Relaxed structures from a DFT study of interstitial H at the prismatic stacking fault on (11-20) in AlN (P63mc)

They can include metastable forms and reference structures, such as a clean host or a free molecule. Learned potentials proposed many of the starting structures, and made any amorphous part.

A guest at one site (Al120HN120, charge +1), relaxed in r2SCAN:
241
Lattice="9.9579 0 0 0 10.7633 0 -2.4895 0 23.4933" pbc="T T T"
Al -0.015 0.891 0.733
N 3.1 0.908 0.703
N 8.03 0.898 0.719
N 0.587 4.483 0.713
Al 2.487 4.488 0.726
N 5.575 4.498 0.732
Al 7.475 4.494 0.734
Al 0.005 6.284 0.722
N 3.083 6.278 0.717
Al 4.981 6.297 0.732
N 8.063 6.281 0.718
N 5.577 9.846 0.726
Al 7.479 9.849 0.726
N 0.589 9.873 0.718
Al 2.489 9.863 0.72
Al 4.992 0.83 0.85
N 0.59 1.792 2.267
Al 2.49 1.8 2.281
N 5.58 1.801 2.3
Al 7.48 1.802 2.296
Al 0.005 3.591 2.28
N 3.081 3.59 2.271
Al 4.977 3.596 2.29
N 8.063 3.59 2.274
N 0.596 7.176 2.271
Al 2.493 7.176 2.279
N 5.578 7.173 2.28
Al 7.479 7.175 2.282
Al 0.009 8.968 2.281
N 3.085 8.974 2.269
Al 4.983 8.953 2.296
N 8.067 8.97 2.275
Al 0.01 0.895 3.837
N 3.087 0.9 3.822
N 8.068 0.898 3.829
N 0.597 4.484 3.824
Al 2.496 4.489 3.836
N 5.577 4.484 3.83
Al 7.477 4.489 3.838
Al 0.009 6.279 3.833
N 3.087 6.282 3.825
Al 4.986 6.277 3.84
N 8.067 6.28 3.827
N 0.598 9.866 3.826
Al 2.496 9.868 3.834
N 5.576 9.868 3.828
Al 7.479 9.867 3.836
Al 4.985 0.896 3.862
N 0.6 1.793 5.38
Al 2.498 1.799 5.387
N 5.581 1.795 5.391
Al 7.481 1.798 5.392
Al 0.01 3.587 5.386
N 3.089 3.592 5.38
Al 4.989 3.588 5.392
N 8.068 3.591 5.382
N 0.6 7.174 5.38
Al 2.5 7.18 5.386
N 5.579 7.174 5.383
Al 7.48 7.179 5.388
Al 0.011 8.967 5.387
N 3.09 8.974 5.38
Al 4.989 8.966 5.391
N 8.068 8.973 5.382
Al 0.011 0.888 6.937
N 3.091 0.906 6.932
Al 4.989 0.888 6.943
N 8.071 0.905 6.935
N 0.602 4.478 6.933
Al 2.5 4.497 6.936
N 5.581 4.479 6.935
Al 7.479 4.497 6.938
Al 0.011 6.27 6.936
N 3.091 6.288 6.932
Al 4.989 6.27 6.938
N 8.07 6.288 6.934
N 0.602 9.86 6.933
Al 2.5 9.877 6.936
N 5.581 9.86 6.935
Al 7.48 9.877 6.937
N 0.611 1.787 8.483
Al 2.502 1.818 8.492
N 5.59 1.787 8.486
Al 7.482 1.817 8.495
Al 0.013 3.567 8.493
N 3.1 3.598 8.482
Al 4.992 3.568 8.494
N 8.079 3.598 8.484
N 0.611 7.168 8.482
Al 2.502 7.199 8.492
N 5.59 7.169 8.484
Al 7.482 7.199 8.493
Al 0.013 8.949 8.493
Al 4.992 8.948 8.494
N 3.1 8.979 8.482
N 8.079 8.979 8.483
Al 0.021 0.895 10.01
Al 5 0.895 10.012
N 3.104 0.96 10.009
N 8.083 0.961 10.011
N 0.615 4.424 10.01
N 5.594 4.424 10.01
Al 2.51 4.489 10.01
Al 7.49 4.489 10.011
Al 0.021 6.277 10.01
N 3.104 6.343 10.009
Al 5 6.277 10.011
N 8.083 6.343 10.01
N 0.615 9.805 10.01
N 5.594 9.805 10.01
Al 2.51 9.87 10.009
Al 7.49 9.87 10.011
Al 2.51 0.895 11.81
Al 7.49 0.895 11.813
N 0.615 0.961 11.813
N 5.594 0.96 11.813
N 3.104 4.424 11.812
N 8.083 4.423 11.813
Al 0.021 4.489 11.812
Al 5 4.489 11.813
N 0.615 6.343 11.813
Al 2.51 6.277 11.812
N 5.594 6.343 11.813
Al 7.489 6.277 11.813
N 3.104 9.805 11.812
N 8.083 9.805 11.813
Al 0.021 9.87 11.813
Al 5 9.87 11.813
Al 0.013 1.817 13.33
N 3.101 1.787 13.336
Al 4.993 1.817 13.329
N 8.08 1.787 13.34
N 0.611 3.598 13.34
Al 2.503 3.568 13.328
N 5.59 3.598 13.34
Al 7.482 3.567 13.33
Al 0.013 7.199 13.33
N 3.1 7.169 13.339
Al 4.992 7.199 13.33
N 8.079 7.168 13.34
Al 2.503 8.948 13.328
Al 7.482 8.948 13.33
N 0.611 8.979 13.34
N 5.59 8.979 13.34
N 0.602 0.906 14.89
Al 2.5 0.888 14.879
N 5.582 0.905 14.888
Al 7.48 0.888 14.886
Al 0.01 4.497 14.886
N 3.091 4.479 14.887
Al 4.99 4.497 14.885
N 8.07 4.478 14.89
N 0.602 6.288 14.89
Al 2.5 6.27 14.885
N 5.581 6.288 14.889
Al 7.479 6.27 14.887
Al 0.01 9.877 14.887
N 3.091 9.86 14.888
Al 4.99 9.877 14.886
N 8.07 9.86 14.89
Al 0.009 1.799 16.435
N 3.091 1.795 16.431
Al 4.992 1.798 16.431
N 8.068 1.793 16.443
N 0.6 3.592 16.443
Al 2.499 3.588 16.431
N 5.579 3.591 16.441
Al 7.479 3.587 16.436
Al 0.01 7.18 16.436
N 3.09 7.174 16.44
Al 4.99 7.179 16.435
N 8.069 7.174 16.443
N 0.601 8.974 16.443
Al 2.5 8.966 16.432
N 5.579 8.973 16.441
Al 7.479 8.967 16.436
N 0.597 0.9 18.001
Al 2.495 0.896 17.961
N 5.579 0.898 17.994
Al 7.478 0.895 17.986
N -1.892 4.484 17.999
Al 0.006 4.489 17.987
N 3.087 4.484 17.993
Al 4.988 4.489 17.984
N 0.598 6.282 17.998
Al 2.497 6.277 17.983
N 5.578 6.28 17.996
Al 7.477 6.279 17.989
N -1.891 9.866 17.997
Al 0.007 9.868 17.989
N 3.087 9.868 17.995
Al 4.989 9.867 17.986
Al 0 1.8 19.542
N 3.09 1.801 19.523
Al 4.991 1.802 19.527
Al 2.488 3.596 19.533
N 5.573 3.59 19.549
Al 7.474 3.591 19.543
Al 0.004 7.176 19.544
N 3.088 7.173 19.543
Al 4.99 7.175 19.541
Al 2.493 8.953 19.527
N 5.577 8.97 19.548
Al 7.477 8.968 19.541
N -1.899 1.792 19.556
N 0.592 3.59 19.552
N -1.894 7.176 19.551
N 0.596 8.974 19.553
Al 2.503 0.83 20.973
N 0.611 0.908 21.119
N 5.541 0.898 21.104
Al 7.453 0.891 21.09
N -1.903 4.483 21.109
Al -0.003 4.488 21.097
N 3.085 4.498 21.09
Al 4.986 4.494 21.088
N 0.593 6.278 21.105
Al 2.491 6.297 21.091
N 5.573 6.281 21.104
Al 7.474 6.284 21.101
N 3.088 9.846 21.096
Al 4.989 9.849 21.097
N -1.9 9.873 21.105
Al 0 9.863 21.103
H 2.013 1.721 22.658
N -1.944 1.794 22.658
Al -0.076 1.799 22.658
N 3.035 1.798 22.658
Al 5.032 1.789 22.658
N 0.601 3.576 22.658
N 5.537 3.583 22.658
Al 7.451 3.602 22.658
Al 2.493 3.713 22.658
N -1.896 7.178 22.658
Al 0.002 7.175 22.658
N 3.082 7.174 22.658
Al 4.984 7.173 22.658
N 0.591 8.972 22.658
Al 2.487 8.961 22.658
N 5.572 8.97 22.658
Al 7.473 8.969 22.658

A guest at one site (Al120HN120, charge +1), relaxed in r2SCAN:
241
Lattice="9.9579 0 0 0 10.7633 0 -2.4895 0 23.4933" pbc="T T T"
Al -0.018 0.907 0.718
Al 5.139 0.863 0.718
N 8.043 0.897 0.718
N 3.125 1.001 0.718
H 3.414 1.993 0.717
N 0.59 4.487 0.718
Al 2.483 4.497 0.718
N 5.566 4.48 0.718
Al 7.469 4.489 0.718
Al 0.004 6.287 0.718
N 3.086 6.283 0.718
Al 4.988 6.279 0.718
N 8.063 6.28 0.718
Al 2.492 9.847 0.718
N 5.588 9.84 0.718
Al 7.493 9.848 0.718
N 0.615 9.895 0.718
N 0.567 1.794 2.282
N 5.579 1.789 2.276
Al 7.484 1.801 2.289
Al -0.009 3.605 2.277
N 3.081 3.569 2.267
Al 4.996 3.591 2.282
N 8.056 3.593 2.273
N 0.601 7.184 2.269
Al 2.498 7.182 2.273
N 5.575 7.173 2.273
Al 7.478 7.174 2.276
Al 0.012 8.975 2.281
N 3.09 8.998 2.265
Al 4.995 8.962 2.284
N 8.073 8.971 2.273
Al 2.42 1.818 2.411
Al 4.993 0.892 3.842
N 8.056 0.897 3.833
N 0.599 4.486 3.822
Al 2.498 4.497 3.837
N 5.572 4.483 3.827
Al 7.474 4.49 3.836
Al 0.009 6.283 3.831
N 3.089 6.287 3.82
Al 4.99 6.279 3.833
N 8.067 6.281 3.825
N 0.597 9.868 3.829
Al 2.493 9.862 3.848
N 5.575 9.864 3.826
Al 7.476 9.863 3.835
Al -0.014 0.889 3.852
N 3.086 0.891 3.854
N 0.598 1.792 5.383
Al 2.496 1.799 5.416
N 5.574 1.792 5.384
Al 7.474 1.799 5.394
Al 0.008 3.589 5.387
N 3.086 3.591 5.378
Al 4.987 3.586 5.39
N 8.066 3.591 5.38
N 0.6 7.173 5.38
Al 2.499 7.177 5.389
N 5.579 7.172 5.381
Al 7.479 7.177 5.387
Al 0.008 8.964 5.391
N 3.09 8.969 5.384
Al 4.991 8.964 5.39
N 8.067 8.972 5.381
Al 0.007 0.886 6.943
N 3.091 0.902 6.944
Al 4.989 0.885 6.943
N 8.068 0.905 6.935
N 0.6 4.477 6.932
Al 2.498 4.496 6.94
N 5.579 4.476 6.934
Al 7.478 4.495 6.938
Al 0.009 6.269 6.937
N 3.091 6.286 6.932
Al 4.989 6.268 6.938
N 8.069 6.286 6.933
N 0.6 9.859 6.934
Al 2.498 9.874 6.942
N 5.579 9.858 6.934
Al 7.478 9.876 6.939
N 0.61 1.785 8.485
Al 2.501 1.816 8.502
N 5.589 1.785 8.485
Al 7.481 1.816 8.497
Al 0.012 3.566 8.495
N 3.099 3.596 8.483
Al 4.991 3.566 8.496
N 8.078 3.596 8.483
N 0.61 7.166 8.482
Al 2.502 7.196 8.495
N 5.589 7.166 8.483
Al 7.481 7.197 8.494
Al 0.012 8.946 8.495
Al 4.992 8.946 8.496
N 3.1 8.976 8.485
N 8.078 8.978 8.483
Al 0.02 0.893 10.014
Al 5 0.893 10.014
N 3.105 0.959 10.014
N 8.083 0.959 10.011
N 0.614 4.422 10.01
N 5.593 4.422 10.01
Al 2.51 4.488 10.013
Al 7.489 4.488 10.013
Al 0.021 6.276 10.012
N 3.104 6.34 10.01
Al 5 6.275 10.013
N 8.083 6.341 10.01
N 0.615 9.803 10.01
N 5.593 9.803 10.011
Al 2.51 9.868 10.014
Al 7.489 9.868 10.013
Al 2.511 0.893 11.817
Al 7.49 0.893 11.815
N 0.615 0.958 11.813
N 5.594 0.959 11.814
N 3.104 4.421 11.813
N 8.083 4.422 11.813
Al 0.021 4.487 11.815
Al 5 4.487 11.815
N 0.615 6.341 11.813
Al 2.511 6.275 11.815
N 5.594 6.341 11.813
Al 7.49 6.276 11.815
N 3.104 9.802 11.814
N 8.083 9.803 11.813
Al 0.021 9.868 11.815
Al 5 9.868 11.816
Al 0.014 1.815 13.331
N 3.102 1.785 13.34
Al 4.993 1.816 13.332
N 8.08 1.785 13.34
N 0.612 3.596 13.34
Al 2.504 3.565 13.332
N 5.591 3.596 13.34
Al 7.482 3.566 13.332
Al 0.014 7.196 13.332
N 3.101 7.166 13.34
Al 4.993 7.197 13.333
N 8.08 7.166 13.341
Al 2.504 8.946 13.333
Al 7.483 8.947 13.332
N 0.612 8.977 13.34
N 5.591 8.977 13.341
N 0.604 0.903 14.886
Al 2.502 0.886 14.888
N 5.582 0.904 14.889
Al 7.48 0.886 14.887
Al 0.012 4.494 14.888
N 3.093 4.477 14.889
Al 4.991 4.495 14.889
N 8.072 4.477 14.89
N 0.603 6.285 14.89
Al 2.502 6.268 14.889
N 5.582 6.286 14.89
Al 7.48 6.268 14.889
Al 0.012 9.875 14.888
N 3.093 9.858 14.89
Al 4.991 9.876 14.889
N 8.072 9.858 14.889
Al 0.012 1.796 16.43
N 3.092 1.791 16.44
Al 4.991 1.797 16.436
N 8.07 1.791 16.44
N 0.602 3.589 16.442
Al 2.502 3.585 16.437
N 5.581 3.59 16.442
Al 7.48 3.585 16.438
Al 0.013 7.177 16.437
N 3.092 7.172 16.442
Al 4.992 7.178 16.438
N 8.071 7.172 16.443
N 0.603 8.97 16.44
Al 2.503 8.965 16.437
N 5.581 8.971 16.442
Al 7.481 8.966 16.437
N 0.602 0.895 17.986
Al 2.501 0.894 17.985
N 5.578 0.898 17.995
Al 7.477 0.895 17.985
N -1.889 4.484 17.997
Al 0.01 4.487 17.987
N 3.09 4.483 17.996
Al 4.99 4.487 17.989
N 0.601 6.279 17.998
Al 2.501 6.277 17.989
N 5.58 6.279 17.997
Al 7.479 6.277 17.99
N -1.889 9.866 17.996
Al 0.01 9.865 17.985
N 3.09 9.865 17.996
Al 4.99 9.867 17.989
N -1.892 1.795 19.547
Al 0.006 1.797 19.514
N 3.085 1.794 19.547
Al 4.984 1.797 19.536
Al 2.498 3.588 19.539
Al 7.476 3.591 19.542
Al 0.009 7.175 19.541
Al 4.989 7.175 19.543
N 0.601 8.967 19.547
Al 2.501 8.966 19.539
N 5.578 8.969 19.55
Al 7.476 8.966 19.539
N 0.596 3.589 19.552
N 5.577 3.589 19.551
N -1.889 7.175 19.551
N 3.089 7.174 19.55
N 0.597 0.89 21.076
Al 2.503 0.893 21.088
N 5.567 0.896 21.097
Al 7.455 0.889 21.077
N -1.89 4.487 21.107
Al 0.008 4.496 21.093
N 3.083 4.484 21.102
Al 4.985 4.489 21.094
N 0.599 6.286 21.11
Al 2.5 6.28 21.096
N 5.578 6.28 21.105
Al 7.477 6.284 21.099
N -1.892 9.869 21.1
Al 0.004 9.861 21.081
N 3.086 9.864 21.104
Al 4.986 9.862 21.095
Al -0.07 1.818 22.518
N -1.923 1.794 22.648
Al 4.995 1.8 22.641
Al 2.506 3.591 22.647
Al 2.505 8.962 22.645
Al 7.48 8.975 22.649
N 3.089 1.789 22.654
N 0.591 3.569 22.663
N 5.567 3.593 22.657
Al 7.459 3.605 22.652
N -1.889 7.184 22.66
Al 0.008 7.182 22.656
N 3.086 7.173 22.657
Al 4.989 7.174 22.653
N 0.601 8.998 22.664
N 5.583 8.971 22.657

A guest at one site (Al120HN120, charge +1), relaxed in r2SCAN:
241
Lattice="9.9579 0 0 0 10.7633 0 -2.4895 0 23.4933" pbc="T T T"
Al -0.018 0.895 0.724
Al 5.14 0.916 0.687
N 8.044 0.899 0.717
N 0.596 4.489 0.721
Al 2.491 4.502 0.72
N 5.573 4.487 0.716
Al 7.474 4.49 0.715
Al 0.003 6.284 0.717
N 3.085 6.287 0.715
Al 4.986 6.282 0.714
N 8.062 6.282 0.717
Al 2.42 9.742 0.665
N 0.566 9.86 0.709
N 5.579 9.867 0.709
Al 7.484 9.852 0.713
N 3.126 0.849 0.806
H 3.415 0.356 1.668
N 0.565 1.807 2.274
N 5.578 1.802 2.267
Al 7.483 1.807 2.285
Al -0.016 3.614 2.277
N 3.084 3.623 2.279
Al 4.991 3.602 2.275
N 8.054 3.599 2.274
N 0.596 7.181 2.27
Al 2.494 7.176 2.276
N 5.57 7.178 2.268
Al 7.471 7.174 2.274
Al -0.011 8.964 2.283
N 3.079 8.992 2.252
Al 4.994 8.966 2.27
N 8.055 8.971 2.273
Al 2.418 1.907 2.36
Al -0.011 0.897 3.843
N 3.08 0.912 3.801
Al 4.994 0.907 3.835
N 8.055 0.902 3.828
N 0.595 4.492 3.825
Al 2.493 4.517 3.846
N 5.571 4.491 3.826
Al 7.47 4.495 3.836
Al 0.002 6.287 3.833
N 3.087 6.3 3.827
Al 4.987 6.287 3.833
N 8.062 6.286 3.825
N 0.588 9.872 3.821
Al 2.481 9.87 3.835
N 5.565 9.873 3.818
Al 7.467 9.87 3.832
N 0.598 1.796 5.377
Al 2.496 1.805 5.394
N 5.571 1.799 5.379
Al 7.473 1.804 5.39
Al 0.005 3.592 5.387
N 3.084 3.598 5.377
Al 4.985 3.595 5.387
N 8.064 3.595 5.379
N 0.596 7.18 5.38
Al 2.495 7.19 5.39
N 5.575 7.181 5.379
Al 7.475 7.184 5.386
Al 0.002 8.971 5.388
N 3.084 8.985 5.374
Al 4.985 8.973 5.384
N 8.061 8.979 5.378
Al 0.006 0.891 6.938
N 3.089 0.909 6.929
Al 4.987 0.891 6.938
N 8.066 0.91 6.932
N 0.599 4.482 6.932
Al 2.496 4.502 6.939
N 5.577 4.483 6.932
Al 7.476 4.5 6.937
Al 0.007 6.274 6.937
N 3.088 6.293 6.931
Al 4.987 6.275 6.936
N 8.067 6.291 6.931
N 0.598 9.864 6.93
Al 2.495 9.881 6.937
N 5.576 9.864 6.93
Al 7.475 9.881 6.936
N 0.609 1.789 8.482
Al 2.501 1.82 8.495
N 5.587 1.789 8.482
Al 7.48 1.82 8.495
Al 0.011 3.57 8.494
N 3.098 3.6 8.481
Al 4.991 3.57 8.494
N 8.077 3.6 8.481
N 0.609 7.17 8.482
Al 2.5 7.201 8.495
N 5.588 7.171 8.482
Al 7.48 7.201 8.494
Al 0.011 8.951 8.493
N 3.098 8.982 8.479
Al 4.99 8.951 8.493
N 8.077 8.982 8.481
Al 0.021 0.897 10.013
Al 5 0.897 10.012
N 3.103 0.962 10.008
N 8.082 0.962 10.01
N 0.614 4.424 10.009
N 5.593 4.424 10.009
Al 2.51 4.49 10.012
Al 7.489 4.49 10.012
Al 0.02 6.278 10.013
N 3.103 6.344 10.009
Al 5 6.278 10.012
N 8.082 6.344 10.01
N 0.614 9.807 10.008
N 5.593 9.807 10.008
Al 2.51 9.871 10.011
Al 7.489 9.872 10.012
Al 2.511 0.895 11.815
Al 7.491 0.895 11.816
N 0.616 0.96 11.813
N 5.595 0.96 11.813
N 3.105 4.422 11.812
N 8.084 4.422 11.813
Al 0.022 4.488 11.815
Al 5.001 4.488 11.815
N 0.616 6.342 11.813
Al 2.511 6.276 11.815
N 5.594 6.342 11.813
Al 7.49 6.277 11.815
N 3.105 9.804 11.811
N 8.084 9.804 11.812
Al 0.022 9.869 11.814
Al 5.001 9.87 11.814
Al 0.016 1.815 13.334
N 3.103 1.785 13.34
Al 4.995 1.815 13.333
N 8.082 1.784 13.342
N 0.613 3.595 13.34
Al 2.506 3.565 13.332
N 5.593 3.596 13.34
Al 7.485 3.565 13.333
Al 0.016 7.196 13.333
N 3.103 7.166 13.34
Al 4.995 7.197 13.333
N 8.082 7.166 13.341
Al 2.505 8.947 13.331
Al 7.484 8.947 13.332
N 0.613 8.977 13.339
N 5.592 8.978 13.339
N 0.606 0.902 14.892
Al 2.504 0.885 14.889
N 5.585 0.903 14.89
Al 7.484 0.885 14.891
Al 0.015 4.492 14.891
N 3.095 4.475 14.89
Al 4.994 4.493 14.89
N 8.075 4.474 14.892
N 0.606 6.283 14.89
Al 2.504 6.266 14.889
N 5.585 6.284 14.889
Al 7.483 6.266 14.89
Al 0.015 9.874 14.889
N 3.096 9.857 14.889
Al 4.994 9.875 14.889
N 8.074 9.857 14.89
Al 0.017 1.793 16.442
N 3.096 1.788 16.443
Al 4.996 1.794 16.439
N 8.075 1.787 16.446
N 0.606 3.586 16.445
Al 2.506 3.582 16.439
N 5.585 3.587 16.443
Al 7.485 3.582 16.44
Al 0.016 7.173 16.438
N 3.095 7.17 16.442
Al 4.995 7.175 16.438
N 8.074 7.169 16.444
N 0.606 8.968 16.441
Al 2.506 8.963 16.436
N 5.585 8.969 16.441
Al 7.484 8.963 16.437
N 0.606 0.891 18.005
Al 2.506 0.891 17.988
N 5.585 0.894 17.998
Al 7.485 0.891 17.993
N -1.883 4.478 18.001
Al 0.016 4.479 17.993
N 3.095 4.48 17.998
Al 4.995 4.483 17.991
N 0.605 6.272 17.997
Al 2.505 6.273 17.989
N 5.584 6.276 17.997
Al 7.483 6.272 17.991
N -1.884 9.861 17.997
Al 0.014 9.861 17.987
N 3.095 9.862 17.995
Al 4.995 9.864 17.988
Al 0.015 1.788 19.547
N 3.094 1.789 19.548
Al 4.996 1.791 19.541
Al 2.506 3.584 19.543
Al 7.483 3.581 19.546
Al 0.013 7.166 19.54
N 3.092 7.172 19.549
Al 4.992 7.171 19.542
N 0.604 8.962 19.547
Al 2.504 8.963 19.538
N 5.581 8.966 19.549
Al 7.48 8.961 19.539
N -1.881 1.787 19.559
N 0.606 3.577 19.557
N 5.584 3.583 19.552
N -1.886 7.168 19.552
N 0.605 0.886 21.132
Al 2.509 0.89 21.086
N 5.588 0.894 21.104
Al 7.484 0.887 21.099
N -1.884 4.474 21.111
Al 0.013 4.473 21.098
N 3.092 4.482 21.103
Al 4.993 4.483 21.096
N 0.603 6.262 21.101
Al 2.503 6.275 21.094
N 5.58 6.274 21.103
Al 7.478 6.27 21.096
N -1.889 9.859 21.103
Al 0.006 9.852 21.083
N 3.089 9.864 21.101
Al 4.989 9.863 21.092
Al 0.004 1.804 22.634
N 3.1 1.806 22.633
Al 5.005 1.802 22.638
Al 0.005 7.152 22.638
Al 4.984 7.168 22.65
N 0.598 8.95 22.635
Al 2.504 8.963 22.644
Al 7.455 8.955 22.635
N -1.872 1.779 22.681
N 0.602 3.569 22.679
Al 2.507 3.599 22.652
N 5.585 3.588 22.659
Al 7.482 3.59 22.661
N -1.892 7.172 22.655
N 3.085 7.173 22.655
N 5.568 8.964 22.651

A guest at one site (Al120HN120, charge +1), relaxed in r2SCAN:
241
Lattice="9.9579 0 0 0 10.7633 0 -2.4895 0 23.4933" pbc="T T T"
Al 0.005 0.892 0.708
N 3.088 0.892 0.717
Al 4.988 0.892 0.709
N 8.065 0.895 0.719
N 0.595 4.484 0.717
Al 2.494 4.485 0.683
N 5.572 4.483 0.717
Al 7.471 4.486 0.705
Al 0.005 6.28 0.712
N 3.084 6.277 0.722
Al 4.985 6.277 0.709
N 8.064 6.277 0.721
N 0.598 9.864 0.721
Al 2.497 9.863 0.71
N 5.577 9.863 0.72
Al 7.477 9.864 0.712
Al -0.016 3.578 2.247
N 3.084 3.579 2.246
N 0.595 1.794 2.27
Al 2.491 1.786 2.251
N 5.573 1.79 2.273
Al 7.474 1.788 2.264
Al 4.991 3.582 2.258
N 8.054 3.585 2.267
N 0.597 7.175 2.277
Al 2.495 7.185 2.263
N 5.57 7.172 2.272
Al 7.472 7.178 2.263
Al 0.007 8.973 2.269
N 3.087 8.974 2.28
Al 4.988 8.969 2.266
N 8.065 8.969 2.275
Al 2.417 4.507 3.688
Al 0.01 0.9 3.818
N 3.088 0.923 3.833
Al 4.993 0.886 3.815
N 8.071 0.897 3.826
N 0.564 4.481 3.818
N 5.577 4.476 3.824
Al 7.482 4.49 3.811
Al -0.012 6.293 3.822
N 3.078 6.258 3.833
Al 4.994 6.279 3.817
N 8.054 6.282 3.827
N 0.599 9.872 3.83
Al 2.496 9.871 3.826
N 5.573 9.861 3.827
Al 7.476 9.863 3.823
N 0.614 1.817 5.382
Al 2.491 1.774 5.38
N 5.586 1.762 5.382
Al 7.492 1.776 5.381
Al 5.139 3.549 5.382
Al -0.02 3.593 5.381
N 8.041 3.589 5.383
N 3.123 3.691 5.384
H 3.418 4.682 5.375
N 0.588 7.173 5.383
Al 2.481 7.187 5.382
N 5.564 7.165 5.383
Al 7.467 7.18 5.381
Al 0.003 8.974 5.381
N 3.084 8.974 5.383
Al 4.986 8.965 5.381
N 8.061 8.972 5.383
Al 0.009 0.891 6.941
N 3.089 0.931 6.927
Al 4.992 0.877 6.945
N 8.071 0.904 6.936
N 0.564 4.474 6.945
N 5.577 4.47 6.939
Al -0.013 6.284 6.938
N 3.079 6.265 6.93
Al 4.992 6.27 6.944
N 8.054 6.289 6.936
N 0.599 9.865 6.932
Al 2.495 9.88 6.934
N 5.574 9.854 6.936
Al 7.475 9.872 6.937
Al 7.481 4.498 6.95
Al 2.416 4.517 7.072
N 0.603 1.785 8.49
Al 2.491 1.807 8.512
N 5.582 1.781 8.486
Al 7.474 1.809 8.5
Al -0.015 3.556 8.519
N 3.092 3.588 8.514
Al 4.99 3.56 8.507
N 8.062 3.593 8.494
N 0.605 7.166 8.483
Al 2.495 7.206 8.503
N 5.578 7.164 8.488
Al 7.472 7.199 8.502
Al 4.988 8.947 8.499
Al 0.007 8.951 8.496
N 3.095 8.983 8.48
N 8.073 8.978 8.485
Al 0.014 0.887 10.022
Al 4.997 0.888 10.022
N 3.101 0.952 10.014
N 8.077 0.956 10.013
N 0.607 4.421 10.016
N 5.583 4.422 10.016
Al 2.501 4.484 10.048
Al 7.478 4.489 10.026
Al 0.013 6.278 10.021
N 3.094 6.338 10.012
Al 4.991 6.275 10.024
N 8.076 6.34 10.013
N 0.61 9.8 10.013
N 5.589 9.8 10.014
Al 2.505 9.865 10.022
Al 7.485 9.866 10.02
Al 2.506 0.889 11.826
Al 7.485 0.891 11.824
N 0.611 0.957 11.816
N 5.589 0.957 11.817
N 3.1 4.427 11.828
N 8.076 4.423 11.819
Al 0.013 4.49 11.828
Al 4.997 4.489 11.83
N 0.609 6.343 11.816
Al 2.505 6.282 11.829
N 5.588 6.343 11.817
Al 7.484 6.278 11.825
N 3.1 9.799 11.817
N 8.079 9.801 11.816
Al 0.017 9.865 11.825
Al 4.996 9.866 11.825
Al 0.011 1.814 13.341
N 3.098 1.784 13.343
Al 4.99 1.814 13.342
N 8.077 1.784 13.343
N 0.608 3.595 13.343
Al 2.499 3.564 13.347
N 5.588 3.595 13.345
Al 7.479 3.564 13.343
Al 0.011 7.197 13.344
N 3.099 7.168 13.347
Al 4.99 7.197 13.344
N 8.077 7.166 13.345
Al 2.501 8.947 13.344
Al 7.48 8.947 13.343
N 0.609 8.977 13.345
N 5.588 8.977 13.345
N 0.602 0.904 14.892
Al 2.5 0.886 14.9
N 5.581 0.904 14.893
Al 7.479 0.886 14.899
Al 0.01 4.493 14.9
N 3.091 4.476 14.895
Al 4.989 4.493 14.901
N 8.07 4.476 14.893
N 0.601 6.285 14.893
Al 2.5 6.267 14.901
N 5.58 6.285 14.894
Al 7.479 6.267 14.9
Al 0.01 9.876 14.9
N 3.091 9.858 14.894
Al 4.99 9.876 14.9
N 8.07 9.858 14.893
Al 0.012 1.795 16.447
N 3.092 1.79 16.446
Al 4.992 1.795 16.448
N 8.071 1.79 16.445
N 0.602 3.588 16.445
Al 2.502 3.583 16.449
N 5.581 3.588 16.446
Al 7.481 3.583 16.447
Al 0.012 7.177 16.448
N 3.092 7.172 16.446
Al 4.991 7.177 16.448
N 8.071 7.172 16.446
N 0.602 8.97 16.446
Al 2.502 8.966 16.448
N 5.581 8.97 16.446
Al 7.481 8.965 16.448
N 0.602 0.895 17.999
Al 2.502 0.894 17.998
N 5.581 0.896 18
Al 7.48 0.894 17.998
N -1.888 4.483 17.999
Al 0.012 4.484 17.997
N 3.092 4.483 18
Al 4.991 4.485 17.998
N 0.602 6.277 18
Al 2.502 6.276 17.999
N 5.581 6.278 18
Al 7.48 6.276 17.999
N -1.887 9.864 18
Al 0.012 9.866 17.999
N 3.092 9.864 18
Al 4.991 9.866 17.999
Al 0.011 1.792 19.548
Al 4.99 1.792 19.549
N 0.602 3.585 19.549
Al 2.501 3.585 19.548
Al 7.479 3.585 19.548
Al 0.011 7.175 19.549
Al 4.99 7.175 19.55
Al 2.501 8.967 19.55
Al 7.48 8.967 19.55
N -1.888 1.792 19.553
N 3.091 1.792 19.553
N 5.58 3.586 19.552
N -1.888 7.174 19.553
N 3.091 7.174 19.553
N 0.601 8.967 19.553
N 5.58 8.968 19.553
N 0.6 0.893 21.104
Al 2.5 0.894 21.1
N 5.579 0.895 21.106
Al 7.478 0.894 21.1
N -1.89 4.483 21.105
Al 0.009 4.483 21.093
N 3.09 4.483 21.105
Al 4.989 4.484 21.099
N 0.6 6.276 21.107
Al 2.5 6.276 21.1
N 5.579 6.277 21.107
Al 7.478 6.277 21.101
N -1.889 9.864 21.107
Al 0.01 9.864 21.1
N 3.09 9.864 21.107
Al 4.989 9.865 21.101
Al 0.008 1.79 22.648
N 0.599 3.583 22.649
Al 2.499 3.584 22.648
Al 7.475 3.585 22.647
N -1.891 1.792 22.659
N 3.088 1.792 22.659
Al 4.988 1.792 22.652
N 5.576 3.586 22.658
N -1.891 7.174 22.661
Al 0.008 7.176 22.651
N 3.088 7.173 22.66
Al 4.988 7.175 22.652
N 0.599 8.967 22.66
Al 2.499 8.967 22.652
N 5.578 8.967 22.66
Al 7.477 8.967 22.653
